Relaxed structures: F-43m YPtSb(110) on R-3m NaYS2(10-14)

3 cells of YPtSb(110) on 3 of NaYS2(10-14), with [1-1-2] along [20-2-1]; the film is strained by +4.4% and −0.6% in the plane and −1.4% along its normal. The learned potential PET-MAD placed the film on the substrate, for up to three pairs of terminations. DFT then relaxed up to 6 Å on each side of the interface, with the rest of the substrate held and the rest of the film rigid, and the same atoms of each slab alone.

The interface (21 Na, 30 Pt, 42 S, 30 Sb and 51 Y atoms), relaxed in r2SCAN+rVV10:
174
Lattice="0 7.9919 0 -11.8761 0 0 0 0 53.76" pbc="T T F"
S -9.894 6.346 6.636
S -5.935 6.346 6.636
S -1.977 6.346 6.636
S -9.896 2.053 6.834
S -5.938 2.053 6.834
S -1.979 2.053 6.834
Na -11.873 4.247 6.757
Na -7.914 4.247 6.757
Na -3.955 4.247 6.757
Y -11.874 0.126 6.92
Y -7.916 0.126 6.92
Y -3.957 0.126 6.92
S -7.917 0.292 9.56
S -3.959 0.292 9.56
S 0 0.292 9.56
Y -9.897 2.21 9.565
Y -5.938 2.21 9.565
Y -1.979 2.21 9.565
Na -9.898 6.169 9.553
Na -5.94 6.169 9.553
Na -1.981 6.169 9.553
S -7.918 4.085 9.655
S -3.96 4.085 9.655
S -0.001 4.085 9.655
S -9.897 2.248 12.325
S -5.938 2.248 12.325
S -1.979 2.248 12.325
Na -7.917 0.148 12.396
Na -3.959 0.148 12.396
Na 0 0.148 12.396
Y -7.917 4.144 12.396
Y -3.959 4.144 12.396
Y 0 4.144 12.396
S -9.897 6.041 12.467
S -5.938 6.041 12.467
S -1.979 6.041 12.467
S -7.917 4.208 15.138
S -3.959 4.208 15.138
S 0 4.208 15.138
Na -9.897 2.109 15.208
Na -5.938 2.109 15.208
Na -1.979 2.109 15.208
Y -9.897 6.105 15.208
Y -5.938 6.105 15.208
Y -1.979 6.105 15.208
S -7.917 0.01 15.279
S -3.959 0.01 15.279
S 0 0.01 15.279
S -9.897 6.169 17.95
S -5.938 6.169 17.95
S -1.979 6.169 17.95
Y -7.917 0.074 18.021
Y -3.959 0.074 18.021
Y 0 0.074 18.021
Na -7.917 4.07 18.021
Na -3.959 4.07 18.021
Na 0 4.07 18.021
S -9.897 1.971 18.091
S -5.938 1.971 18.091
S -1.979 1.971 18.091
S -7.928 0.147 20.748
S -3.938 0.149 20.755
S -0.03 0.132 20.765
Y -5.947 2.05 20.804
Y -1.963 2.066 20.824
Na -5.962 6.015 20.845
Na -2.005 6.017 20.844
Y -9.934 2.025 20.876
S -7.968 3.898 20.94
S -3.94 3.949 20.87
Na -9.87 6.048 20.881
S -11.858 3.969 20.99
S -5.896 2.072 23.447
Na -7.688 7.971 23.52
S -1.915 2.128 23.604
Y -3.988 3.943 23.572
Na -4.006 7.942 23.573
Na -0.18 7.899 23.553
S -10.047 2.011 23.716
Y -7.975 3.903 23.68
Y -11.799 4.183 23.784
S -6.004 5.748 23.784
S -9.743 6.049 23.801
S -2.137 5.81 23.905
Pt -2.869 5.064 26.238
Y -1.85 2.383 26.346
Y -9.753 7.705 26.264
Pt -10.744 2.439 26.407
Sb -7.774 2.619 26.511
Y -5.743 5.394 26.464
Sb -3.866 7.908 26.596
Sb -11.831 5.101 26.679
Pt -6.945 7.982 26.715
Sb -11.688 1.206 28.643
Sb -3.759 3.927 28.623
Y -9.699 3.863 28.691
Sb -7.817 6.538 28.744
Pt -10.675 6.613 28.75
Y -1.799 6.577 28.686
Y -5.714 1.307 28.751
Pt -2.768 1.297 28.787
Pt -6.744 3.974 28.763
Pt -10.723 2.604 31
Sb -7.735 2.604 31
Y -1.757 2.609 31
Sb -11.694 5.268 31
Y -5.716 5.273 31
Pt -2.805 5.268 31
Y -9.675 7.937 31
Pt -6.764 7.932 31
Sb -3.776 7.932 31
Sb -11.694 1.272 33.29
Y -5.716 1.277 33.29
Pt -2.805 1.272 33.29
Y -9.675 3.941 33.29
Pt -6.764 3.936 33.29
Sb -3.776 3.936 33.29
Pt -10.723 6.6 33.29
Sb -7.735 6.6 33.29
Y -1.757 6.605 33.29
Pt -10.723 2.604 35.58
Sb -7.735 2.604 35.58
Y -1.757 2.609 35.579
Sb -11.694 5.268 35.58
Y -5.716 5.273 35.579
Pt -2.805 5.268 35.58
Y -9.675 7.937 35.579
Pt -6.764 7.932 35.58
Sb -3.776 7.932 35.58
Sb -11.694 1.272 37.87
Y -5.716 1.277 37.869
Pt -2.805 1.272 37.87
Y -9.675 3.941 37.869
Pt -6.764 3.936 37.87
Sb -3.776 3.936 37.87
Pt -10.723 6.6 37.87
Sb -7.735 6.6 37.87
Y -1.757 6.605 37.869
Pt -10.723 2.604 40.16
Sb -7.735 2.604 40.16
Y -1.757 2.609 40.159
Sb -11.694 5.268 40.16
Y -5.716 5.273 40.159
Pt -2.805 5.268 40.16
Y -9.675 7.937 40.159
Pt -6.764 7.932 40.16
Sb -3.776 7.932 40.16
Sb -11.694 1.272 42.45
Y -5.716 1.277 42.449
Pt -2.805 1.272 42.45
Y -9.675 3.941 42.449
Pt -6.764 3.936 42.45
Sb -3.776 3.936 42.45
Pt -10.723 6.6 42.45
Sb -7.735 6.6 42.45
Y -1.757 6.605 42.449
Sb -7.743 2.593 44.721
Y -1.736 2.634 44.732
Sb -11.702 5.257 44.721
Y -5.695 5.298 44.732
Sb -3.784 7.921 44.721
Y -9.653 7.962 44.732
Pt -10.698 2.638 44.752
Pt -2.781 5.302 44.752
Pt -6.74 7.966 44.752
Pt -2.773 1.304 46.816
Pt -6.732 3.968 46.816
Pt -10.691 6.632 46.816
Y -5.707 1.285 46.987
Y -9.666 3.949 46.987
Y -1.748 6.613 46.987
Sb -11.72 1.287 47.11
Sb -3.802 3.951 47.11
Sb -7.761 6.615 47.11

The strained slab of F-43m YPtSb(110) alone (30 Pt, 30 Sb and 30 Y atoms), relaxed in r2SCAN+rVV10:
90
Lattice="0 7.9919 0 -11.8761 0 0 0 0 34.56" pbc="T T F"
Sb -7.796 2.657 6.883
Sb -11.755 5.321 6.882
Sb -3.837 7.985 6.882
Y -1.835 2.658 7.024
Y -5.794 5.322 7.024
Y -9.752 7.986 7.024
Pt -10.838 2.642 7.211
Pt -2.92 5.306 7.211
Pt -6.878 7.969 7.211
Sb -11.768 1.26 9.277
Y -5.74 1.291 9.251
Pt -2.791 1.327 9.284
Sb -3.85 3.923 9.277
Y -9.699 3.955 9.251
Pt -6.75 3.991 9.284
Sb -7.809 6.587 9.277
Y -1.782 6.619 9.251
Pt -10.709 6.656 9.284
Pt -10.764 2.623 11.557
Sb -7.777 2.622 11.557
Y -1.799 2.627 11.556
Sb -11.735 5.286 11.557
Y -5.758 5.291 11.556
Pt -2.847 5.287 11.557
Y -9.716 7.955 11.556
Pt -6.806 7.95 11.557
Sb -3.818 7.95 11.557
Sb -11.735 1.29 13.847
Y -5.758 1.295 13.846
Pt -2.847 1.29 13.847
Y -9.716 3.959 13.846
Pt -6.806 3.954 13.847
Sb -3.818 3.954 13.847
Pt -10.764 6.618 13.847
Sb -7.777 6.618 13.847
Y -1.799 6.623 13.846
Pt -10.764 2.623 16.137
Sb -7.777 2.622 16.137
Y -1.799 2.627 16.136
Sb -11.735 5.286 16.137
Y -5.758 5.291 16.136
Pt -2.847 5.287 16.137
Y -9.716 7.955 16.136
Pt -6.806 7.95 16.137
Sb -3.818 7.95 16.137
Sb -11.735 1.29 18.427
Y -5.758 1.295 18.426
Pt -2.847 1.29 18.427
Y -9.716 3.959 18.426
Pt -6.806 3.954 18.427
Sb -3.818 3.954 18.427
Pt -10.764 6.618 18.427
Sb -7.777 6.618 18.427
Y -1.799 6.623 18.426
Pt -10.764 2.623 20.717
Sb -7.777 2.622 20.717
Y -1.799 2.627 20.716
Sb -11.735 5.286 20.717
Y -5.758 5.291 20.716
Pt -2.847 5.287 20.717
Y -9.716 7.955 20.716
Pt -6.806 7.95 20.717
Sb -3.818 7.95 20.717
Sb -11.735 1.29 23.006
Y -5.758 1.295 23.006
Pt -2.847 1.29 23.007
Y -9.716 3.959 23.006
Pt -6.806 3.954 23.007
Sb -3.818 3.954 23.006
Pt -10.764 6.618 23.007
Sb -7.777 6.618 23.006
Y -1.799 6.623 23.006
Sb -7.785 2.612 25.278
Pt -10.74 2.657 25.309
Y -1.778 2.653 25.288
Sb -11.744 5.276 25.278
Y -5.736 5.317 25.288
Pt -2.823 5.321 25.309
Sb -3.826 7.94 25.278
Y -9.695 7.981 25.288
Pt -6.782 7.985 25.309
Pt -2.815 1.323 27.373
Pt -6.774 3.987 27.373
Pt -10.732 6.651 27.373
Y -5.749 1.304 27.544
Y -9.708 3.967 27.544
Y -1.79 6.631 27.544
Sb -11.762 1.306 27.667
Sb -3.844 3.97 27.667
Sb -7.803 6.633 27.667
